Relaxed crystal structures

MgCd4O5 (I-4), relaxed in r2SCAN+rVV10:
{"group": "I-4", "cell": {"a": 7.797, "c": 4.97}, "sites": [["Mg", "2a", 0, 0, 0], ["Cd", "8g", 0.103, 0.2947, 0.5021], ["O", "2c", 0, 0.5, 0.25], ["O", "8g", 0.0898, 0.8147, 0.7726]]}
